Relaxed crystal structures

KCa2(HPO4)(H2PO4)3·2H2O (P1), relaxed in r2SCAN:
{"group": "P1", "cell": {"a": 5.649, "b": 6.233, "c": 12.24, "alpha": 76.37, "beta": 84.57, "gamma": 65.2}, "sites": [["K", "1a", 0, 0, 0], ["Ca", "1a", 0.5202, 0.6845, 0.5552], ["Ca", "1a", 0.5221, 0.278, 0.3562], ["H", "1a", 0.1402, 0.0565, 0.2526], ["H", "1a", 0.1511, 0.3965, 0.6432], ["H", "1a", 0.2939, 0.3093, 0.1542], ["H", "1a", 0.4773, 0.0426, 0.1569], ["H", "1a", 0.4784, 0.0086, 0.9347], ["H", "1a", 0.4954, 0.4725, 0.9503], ["H", "1a", 0.5513, 0.9194, 0.7496], ["H", "1a", 0.7961, 0.678, 0.7594], ["H", "1a", 0.8839, 0.5695, 0.2644], ["H", "1a", 0.8976, 0.9175, 0.6574], ["H", "1a", 0.9661, 0.4953, 0.9734], ["P", "1a", 0.0177, 0.7709, 0.3564], ["P", "1a", 0.0233, 0.1936, 0.5512], ["P", "1a", 0.3424, 0.3726, 0.8189], ["P", "1a", 0.6355, 0.6161, 0.095], ["O", "1a", 0.0506, 0.5796, 0.2849], ["O", "1a", 0.0573, 0.9478, 0.6361], ["O", "1a", 0.0733, 0.53, 0.8544], ["O", "1a", 0.267, 0.663, 0.4224], ["O", "1a", 0.2788, 0.1257, 0.4898], ["O", "1a", 0.3756, 0.1539, 0.2065], ["O", "1a", 0.3861, 0.4155, 0.6932], ["O", "1a", 0.3887, 0.0937, 0.8578], ["O", "1a", 0.4248, 0.5684, 0.0488], ["O", "1a", 0.5603, 0.3919, 0.8805], ["O", "1a", 0.5947, 0.8822, 0.0512], ["O", "1a", 0.6496, 0.5493, 0.2228], ["O", "1a", 0.6718, 0.8099, 0.7042], ["O", "1a", 0.7627, 0.8402, 0.4182], ["O", "1a", 0.7724, 0.3032, 0.4862], ["O", "1a", 0.9135, 0.4476, 0.0541], ["O", "1a", 0.9861, 0.015, 0.2688], ["O", "1a", 0.9872, 0.3869, 0.622]]}

Li3ScP2 (P-3m1), relaxed in r2SCAN:
{"group": "P-3m1", "cell": {"a": 4.001, "c": 6.326}, "sites": [["Sc", "1a", 0, 0, 0], ["P", "2d", "1/3", "2/3", 0.2405], ["Li", "2d", "1/3", "2/3", 0.6561], ["Li", "1b", 0, 0, 0.5]]}

Be6As3P (P42/nmc), relaxed in r2SCAN:
{"group": "P4_2/nmc", "origin": 1, "cell": {"a": 7.391, "c": 10.549}, "sites": [["Be", "8g", 0, 0.234, 0.1264], ["Be", "8g", 0, 0.2575, 0.3817], ["Be", "8g", 0, 0.2458, 0.6316], ["P", "4c", 0, 0, 0.2571], ["As", "4d", 0, 0.5, 0.2475], ["As", "8f", 0.2462, 0.2462, 0]]}

Be6As3P (Ia-3), relaxed in r2SCAN:
{"group": "Ia-3", "cell": {"a": 10.494}, "sites": [["Be", "48e", 0.3768, 0.132, 0.3715], ["P", "8b", 0.25, 0.25, 0.25], ["As", "24d", 0.9951, 0, 0.25]]}

Be7BP3 (I213), relaxed in r2SCAN:
{"group": "I2_13", "cell": {"a": 9.987}, "sites": [["Be", "24c", 0.3717, 0.1438, 0.361], ["Be", "24c", 0.6391, 0.8625, 0.6335], ["Be", "8a", 0.1303, 0.1303, 0.1303], ["B", "8a", 0.2424, 0.2424, 0.2424], ["P", "12b", 0.9957, 0, 0.25], ["P", "12b", 0.4949, 0, 0.25]]}
